Relaxed structures from a DFT study of CH3NH2 adsorbed on Si-terminated MnP-type RhSi(011) (axes b < a < c)

They can include metastable forms and reference structures, such as a clean host or a free molecule. Learned potentials proposed many of the starting structures, and made any amorphous part.

A slab (CH5NRh48Si48), relaxed in rev-vdW-DF2 with the first 48 atoms held:
103
Lattice="13.2151 0 0 -5.5688 11.9845 0 0 0 25" pbc="T T F"
Si 12.645 1.027 6
Si 5.431 1.414 6
Si 7.949 4.023 6
Si 0.735 4.41 6
Si 3.253 7.019 6
Si 9.255 7.406 6
Si -1.443 10.016 6
Si 4.559 10.403 6
Rh 10.353 0.718 6.726
Rh 1.421 2.201 6.726
Rh 5.657 3.714 6.726
Rh 9.94 5.197 6.726
Rh 0.961 6.71 6.726
Rh 5.244 8.194 6.726
Rh -3.735 9.707 6.726
Rh 0.548 11.19 6.726
Rh 3.475 0.243 6.992
Rh 7.711 1.756 6.992
Rh -1.221 3.239 6.992
Rh 3.015 4.752 6.992
Rh 7.298 6.235 6.992
Rh -1.681 7.748 6.992
Rh 2.602 9.231 6.992
Rh 6.838 10.744 6.992
Si 3.701 2.543 7.718
Si 9.702 2.93 7.718
Si -0.995 5.539 7.718
Si 5.006 5.926 7.718
Si 7.524 8.535 7.718
Si 0.31 8.922 7.718
Si 2.828 11.531 7.718
Si -4.386 11.918 7.718
Si 0.161 2.173 8.795
Si 6.162 2.559 8.795
Si 8.68 5.169 8.795
Si 1.466 5.556 8.795
Si 3.984 8.165 8.795
Si -3.23 8.552 8.795
Si -0.712 11.161 8.795
Si 5.289 11.548 8.795
Rh 6.848 0.35 9.521
Rh 11.084 1.863 9.521
Rh 2.152 3.346 9.521
Rh 6.388 4.859 9.521
Rh -2.544 6.343 9.521
Rh 1.692 7.856 9.521
Rh 5.975 9.339 9.521
Rh -3.004 10.852 9.521
Rh 4.223 1.396 9.732
Rh 8.44 2.924 9.728
Rh -0.471 4.392 9.721
Rh 3.746 5.916 9.732
Rh 8.047 7.388 9.732
Rh -0.95 8.912 9.733
Rh 3.351 10.384 9.73
Rh 7.568 11.911 9.733
Si 9.123 0.718 10.47
Si 1.929 1.084 10.48
Si 4.426 3.705 10.482
Si 10.456 4.078 10.47
Si -0.268 6.7 10.484
Si 5.754 7.074 10.482
Si 8.251 9.699 10.481
Si 1.057 10.073 10.486
Si 5.62 0.465 11.669
Si 11.685 0.812 11.688
Si 0.921 3.467 11.66
Si 7.006 3.786 11.666
Si 9.446 6.456 11.671
Si 2.314 6.791 11.667
Si 4.744 9.444 11.659
Si -2.377 9.783 11.666
Rh -1.374 3.176 12.237
Rh 3.315 0.172 12.262
Rh 7.715 1.574 12.258
Rh 3.016 4.58 12.269
Rh 7.143 6.16 12.262
Rh -1.683 7.57 12.269
Rh 2.442 9.159 12.267
Rh 6.833 10.574 12.267
Rh 0.713 1.171 12.504
Rh 5.016 2.641 12.502
Rh 9.227 4.149 12.471
Rh 0.321 5.641 12.503
Rh 4.544 7.161 12.504
Rh 8.84 8.636 12.5
Rh -0.154 10.162 12.505
Rh 4.137 11.616 12.458
Si 2.709 2.347 13.041
Si 5.244 4.948 13.042
Si 0.545 7.945 13.043
Si 6.54 8.339 13.039
Si -4.151 10.944 13.034
Si 9.939 1.95 13.13
Si -1.989 5.321 13.053
Si 1.846 11.343 13.063
N 10.139 1.856 15.087
H 11.241 0.058 15.211
H 12.223 1.544 15.186
H 9.26 1.454 15.441
H 10.182 2.832 15.412
C 11.313 1.084 15.594
H 11.334 1.09 16.691

A slab (CH5NRh48Si48), relaxed in rev-vdW-DF2 with the first 48 atoms held:
103
Lattice="13.2151 0 0 -5.5688 11.9845 0 0 0 25" pbc="T T F"
Si 12.645 1.027 6
Si 5.431 1.414 6
Si 7.949 4.023 6
Si 0.735 4.41 6
Si 3.253 7.019 6
Si 9.255 7.406 6
Si -1.443 10.016 6
Si 4.559 10.403 6
Rh 10.353 0.718 6.726
Rh 1.421 2.201 6.726
Rh 5.657 3.714 6.726
Rh 9.94 5.197 6.726
Rh 0.961 6.71 6.726
Rh 5.244 8.194 6.726
Rh -3.735 9.707 6.726
Rh 0.548 11.19 6.726
Rh 3.475 0.243 6.992
Rh 7.711 1.756 6.992
Rh -1.221 3.239 6.992
Rh 3.015 4.752 6.992
Rh 7.298 6.235 6.992
Rh -1.681 7.748 6.992
Rh 2.602 9.231 6.992
Rh 6.838 10.744 6.992
Si 3.701 2.543 7.718
Si 9.702 2.93 7.718
Si -0.995 5.539 7.718
Si 5.006 5.926 7.718
Si 7.524 8.535 7.718
Si 0.31 8.922 7.718
Si 2.828 11.531 7.718
Si -4.386 11.918 7.718
Si 0.161 2.173 8.795
Si 6.162 2.559 8.795
Si 8.68 5.169 8.795
Si 1.466 5.556 8.795
Si 3.984 8.165 8.795
Si -3.23 8.552 8.795
Si -0.712 11.161 8.795
Si 5.289 11.548 8.795
Rh 6.848 0.35 9.521
Rh 11.084 1.863 9.521
Rh 2.152 3.346 9.521
Rh 6.388 4.859 9.521
Rh -2.544 6.343 9.521
Rh 1.692 7.856 9.521
Rh 5.975 9.339 9.521
Rh -3.004 10.852 9.521
Rh 4.224 1.396 9.732
Rh 8.441 2.919 9.732
Rh -0.472 4.393 9.73
Rh 3.745 5.918 9.734
Rh 8.046 7.388 9.732
Rh -0.952 8.916 9.729
Rh 3.352 10.384 9.717
Rh 7.569 11.908 9.732
Si 9.124 0.706 10.483
Si 1.932 1.081 10.482
Si 4.425 3.708 10.484
Si 10.449 4.08 10.483
Si -0.272 6.712 10.469
Si 5.751 7.077 10.483
Si 8.251 9.697 10.484
Si 1.061 10.073 10.471
Si 5.622 0.46 11.672
Si 11.707 0.797 11.666
Si 0.923 3.449 11.659
Si 7.013 3.79 11.665
Si 9.444 6.461 11.667
Si 2.296 6.805 11.689
Si 4.75 9.458 11.658
Si -2.381 9.776 11.669
Rh 2.456 9.172 12.224
Rh 3.321 0.166 12.262
Rh 7.708 1.576 12.267
Rh -1.381 3.164 12.264
Rh 3.01 4.584 12.275
Rh 7.139 6.164 12.261
Rh -1.673 7.564 12.268
Rh 6.841 10.572 12.27
Rh 0.314 5.619 12.449
Rh 0.722 1.167 12.504
Rh 5.017 2.643 12.501
Rh 9.236 4.167 12.502
Rh 4.537 7.164 12.511
Rh 8.84 8.633 12.506
Rh -0.161 10.138 12.481
Rh 4.146 11.632 12.502
Si 9.937 1.951 13.042
Si 2.717 2.346 13.041
Si 5.241 4.952 13.037
Si -1.979 5.345 13.047
Si 6.533 8.339 13.045
Si -4.145 10.939 13.044
Si 0.554 7.936 13.131
Si 1.837 11.312 13.052
H 2.003 7.37 14.998
N 1.062 7.792 15.031
H 1.192 8.759 15.359
H 0.116 5.992 15.579
C 0.162 7.028 15.937
H -0.844 7.464 15.88
H 0.533 7.058 16.969

A slab (CH5NRh48Si48), relaxed in rev-vdW-DF2 with the first 48 atoms held:
103
Lattice="13.2151 0 0 -5.5688 11.9845 0 0 0 25" pbc="T T F"
Si 12.645 1.027 6
Si 5.431 1.414 6
Si 7.949 4.023 6
Si 0.735 4.41 6
Si 3.253 7.019 6
Si 9.255 7.406 6
Si -1.443 10.016 6
Si 4.559 10.403 6
Rh 10.353 0.718 6.726
Rh 1.421 2.201 6.726
Rh 5.657 3.714 6.726
Rh 9.94 5.197 6.726
Rh 0.961 6.71 6.726
Rh 5.244 8.194 6.726
Rh -3.735 9.707 6.726
Rh 0.548 11.19 6.726
Rh 3.475 0.243 6.992
Rh 7.711 1.756 6.992
Rh -1.221 3.239 6.992
Rh 3.015 4.752 6.992
Rh 7.298 6.235 6.992
Rh -1.681 7.748 6.992
Rh 2.602 9.231 6.992
Rh 6.838 10.744 6.992
Si 3.701 2.543 7.718
Si 9.702 2.93 7.718
Si -0.995 5.539 7.718
Si 5.006 5.926 7.718
Si 7.524 8.535 7.718
Si 0.31 8.922 7.718
Si 2.828 11.531 7.718
Si -4.386 11.918 7.718
Si 0.161 2.173 8.795
Si 6.162 2.559 8.795
Si 8.68 5.169 8.795
Si 1.466 5.556 8.795
Si 3.984 8.165 8.795
Si -3.23 8.552 8.795
Si -0.712 11.161 8.795
Si 5.289 11.548 8.795
Rh 6.848 0.35 9.521
Rh 11.084 1.863 9.521
Rh 2.152 3.346 9.521
Rh 6.388 4.859 9.521
Rh -2.544 6.343 9.521
Rh 1.692 7.856 9.521
Rh 5.975 9.339 9.521
Rh -3.004 10.852 9.521
Rh 4.227 1.396 9.728
Rh 8.442 2.921 9.732
Rh -0.471 4.392 9.733
Rh 3.745 5.918 9.719
Rh 8.046 7.388 9.733
Rh -0.95 8.912 9.733
Rh 3.35 10.384 9.732
Rh 7.568 11.909 9.729
Si 9.122 0.709 10.482
Si 1.94 1.085 10.466
Si 4.427 3.71 10.469
Si 10.453 4.079 10.484
Si -0.265 6.699 10.483
Si 5.752 7.074 10.484
Si 8.252 9.697 10.487
Si 1.058 10.07 10.483
Si 5.612 0.461 11.667
Si 11.695 0.792 11.659
Si 0.944 3.451 11.69
Si 7.007 3.797 11.67
Si 9.438 6.461 11.666
Si 2.317 6.794 11.659
Si 4.746 9.456 11.667
Si -2.383 9.787 11.668
Rh 3.023 4.592 12.231
Rh 3.307 0.17 12.258
Rh 7.707 1.585 12.263
Rh -1.372 3.163 12.271
Rh 7.137 6.158 12.269
Rh -1.678 7.574 12.262
Rh 2.445 9.161 12.269
Rh 6.839 10.568 12.269
Rh 0.703 1.153 12.45
Rh 5.005 2.629 12.475
Rh 9.239 4.166 12.502
Rh 0.326 5.635 12.51
Rh 4.543 7.163 12.503
Rh 8.844 8.636 12.506
Rh -0.156 10.157 12.504
Rh 4.14 11.633 12.504
Si 9.938 1.955 13.04
Si -1.977 5.342 13.036
Si 0.55 7.942 13.043
Si 6.538 8.337 13.043
Si 1.839 11.337 13.044
Si 2.71 2.344 13.118
Si 5.226 4.935 13.051
Si -4.145 10.949 13.061
N 2.412 2.589 15.053
H 2.38 3.609 15.196
H 1.475 2.22 15.264
H 4.427 2.381 15.638
H 3.472 0.878 15.684
C 3.452 1.953 15.907
H 3.242 2.122 16.971

A slab (CH5NRh48Si48), relaxed in rev-vdW-DF2 with the first 48 atoms held:
103
Lattice="13.2151 0 0 -5.5688 11.9845 0 0 0 25" pbc="T T F"
Si 12.645 1.027 6
Si 5.431 1.414 6
Si 7.949 4.023 6
Si 0.735 4.41 6
Si 3.253 7.019 6
Si 9.255 7.406 6
Si -1.443 10.016 6
Si 4.559 10.403 6
Rh 10.353 0.718 6.726
Rh 1.421 2.201 6.726
Rh 5.657 3.714 6.726
Rh 9.94 5.197 6.726
Rh 0.961 6.71 6.726
Rh 5.244 8.194 6.726
Rh -3.735 9.707 6.726
Rh 0.548 11.19 6.726
Rh 3.475 0.243 6.992
Rh 7.711 1.756 6.992
Rh -1.221 3.239 6.992
Rh 3.015 4.752 6.992
Rh 7.298 6.235 6.992
Rh -1.681 7.748 6.992
Rh 2.602 9.231 6.992
Rh 6.838 10.744 6.992
Si 3.701 2.543 7.718
Si 9.702 2.93 7.718
Si -0.995 5.539 7.718
Si 5.006 5.926 7.718
Si 7.524 8.535 7.718
Si 0.31 8.922 7.718
Si 2.828 11.531 7.718
Si -4.386 11.918 7.718
Si 0.161 2.173 8.795
Si 6.162 2.559 8.795
Si 8.68 5.169 8.795
Si 1.466 5.556 8.795
Si 3.984 8.165 8.795
Si -3.23 8.552 8.795
Si -0.712 11.161 8.795
Si 5.289 11.548 8.795
Rh 6.848 0.35 9.521
Rh 11.084 1.863 9.521
Rh 2.152 3.346 9.521
Rh 6.388 4.859 9.521
Rh -2.544 6.343 9.521
Rh 1.692 7.856 9.521
Rh 5.975 9.339 9.521
Rh -3.004 10.852 9.521
Rh 4.223 1.396 9.732
Rh 8.44 2.924 9.729
Rh -0.471 4.392 9.717
Rh 3.746 5.916 9.732
Rh 8.048 7.389 9.732
Rh -0.951 8.911 9.732
Rh 3.351 10.385 9.73
Rh 7.568 11.911 9.734
Si 9.12 0.72 10.469
Si 1.928 1.084 10.483
Si 4.428 3.704 10.484
Si 10.453 4.081 10.471
Si -0.268 6.698 10.483
Si 5.755 7.073 10.482
Si 8.249 9.7 10.484
Si 1.057 10.072 10.483
Si 5.62 0.468 11.667
Si 11.688 0.814 11.689
Si 0.926 3.466 11.658
Si 7.011 3.783 11.669
Si 9.445 6.453 11.672
Si 2.316 6.789 11.667
Si 4.746 9.441 11.659
Si -2.379 9.783 11.665
Rh -1.367 3.18 12.224
Rh 3.316 0.172 12.261
Rh 7.719 1.572 12.269
Rh 3.018 4.58 12.27
Rh 7.144 6.159 12.262
Rh -1.684 7.568 12.267
Rh 2.442 9.157 12.265
Rh 6.833 10.576 12.274
Rh 4.138 11.612 12.45
Rh 0.714 1.171 12.512
Rh 5.016 2.641 12.506
Rh 9.232 4.146 12.481
Rh 0.323 5.64 12.503
Rh 4.545 7.159 12.504
Rh 8.84 8.636 12.501
Rh -0.156 10.159 12.502
Si 2.71 2.347 13.045
Si 5.247 4.947 13.044
Si 0.545 7.944 13.042
Si 6.54 8.338 13.041
Si -4.151 10.945 13.037
Si 1.844 11.338 13.048
Si 9.945 1.943 13.131
Si -1.986 5.32 13.051
H 11.443 1.51 14.989
N 10.457 1.811 15.032
H 10.469 2.777 15.388
H 4.166 11.879 15.522
C 9.661 0.916 15.916
H 8.611 1.232 15.879
H 10.036 0.955 16.946

A slab (CH5NRh48Si48), relaxed in rev-vdW-DF2 with the first 48 atoms held:
103
Lattice="13.2151 0 0 -5.5688 11.9845 0 0 0 25" pbc="T T F"
Si 12.645 1.027 6
Si 5.431 1.414 6
Si 7.949 4.023 6
Si 0.735 4.41 6
Si 3.253 7.019 6
Si 9.255 7.406 6
Si -1.443 10.016 6
Si 4.559 10.403 6
Rh 10.353 0.718 6.726
Rh 1.421 2.201 6.726
Rh 5.657 3.714 6.726
Rh 9.94 5.197 6.726
Rh 0.961 6.71 6.726
Rh 5.244 8.194 6.726
Rh -3.735 9.707 6.726
Rh 0.548 11.19 6.726
Rh 3.475 0.243 6.992
Rh 7.711 1.756 6.992
Rh -1.221 3.239 6.992
Rh 3.015 4.752 6.992
Rh 7.298 6.235 6.992
Rh -1.681 7.748 6.992
Rh 2.602 9.231 6.992
Rh 6.838 10.744 6.992
Si 3.701 2.543 7.718
Si 9.702 2.93 7.718
Si -0.995 5.539 7.718
Si 5.006 5.926 7.718
Si 7.524 8.535 7.718
Si 0.31 8.922 7.718
Si 2.828 11.531 7.718
Si -4.386 11.918 7.718
Si 0.161 2.173 8.795
Si 6.162 2.559 8.795
Si 8.68 5.169 8.795
Si 1.466 5.556 8.795
Si 3.984 8.165 8.795
Si -3.23 8.552 8.795
Si -0.712 11.161 8.795
Si 5.289 11.548 8.795
Rh 6.848 0.35 9.521
Rh 11.084 1.863 9.521
Rh 2.152 3.346 9.521
Rh 6.388 4.859 9.521
Rh -2.544 6.343 9.521
Rh 1.692 7.856 9.521
Rh 5.975 9.339 9.521
Rh -3.004 10.852 9.521
Rh 4.225 1.396 9.719
Rh 8.442 2.92 9.732
Rh -0.472 4.393 9.732
Rh 3.746 5.915 9.733
Rh 8.047 7.388 9.729
Rh -0.951 8.915 9.733
Rh 3.35 10.384 9.733
Rh 7.567 11.912 9.728
Si 9.123 0.709 10.483
Si 1.936 1.084 10.469
Si 4.429 3.703 10.484
Si 10.451 4.077 10.482
Si -0.27 6.704 10.484
Si 5.753 7.076 10.487
Si 8.249 9.707 10.467
Si 1.055 10.073 10.483
Si 5.621 0.471 11.659
Si 11.704 0.789 11.667
Si 0.927 3.461 11.671
Si 7.012 3.795 11.667
Si 9.441 6.446 11.659
Si 2.319 6.788 11.666
Si 4.748 9.454 11.668
Si -2.4 9.801 11.691
Rh 3.327 0.183 12.231
Rh 7.714 1.584 12.269
Rh -1.374 3.163 12.263
Rh 3.014 4.574 12.269
Rh 7.139 6.162 12.269
Rh -1.685 7.58 12.272
Rh 2.443 9.161 12.262
Rh 6.843 10.562 12.258
Rh 0.711 1.153 12.474
Rh 5.019 2.644 12.503
Rh 9.242 4.163 12.504
Rh 0.322 5.641 12.502
Rh 4.542 7.166 12.506
Rh 8.833 8.615 12.452
Rh -0.159 10.161 12.51
Rh 4.144 11.629 12.504
Si 9.943 1.951 13.044
Si 5.242 4.948 13.043
Si -1.978 5.342 13.04
Si 0.545 7.949 13.036
Si 1.838 11.336 13.043
Si 2.71 2.326 13.051
Si 6.544 8.346 13.061
Si -4.149 10.936 13.118
N -3.805 10.78 15.055
H -2.852 11.146 15.19
H -3.784 9.776 15.281
H 0.792 0.581 15.613
H 7.426 11.102 15.693
C -4.791 11.507 15.902
H -4.546 11.399 16.966
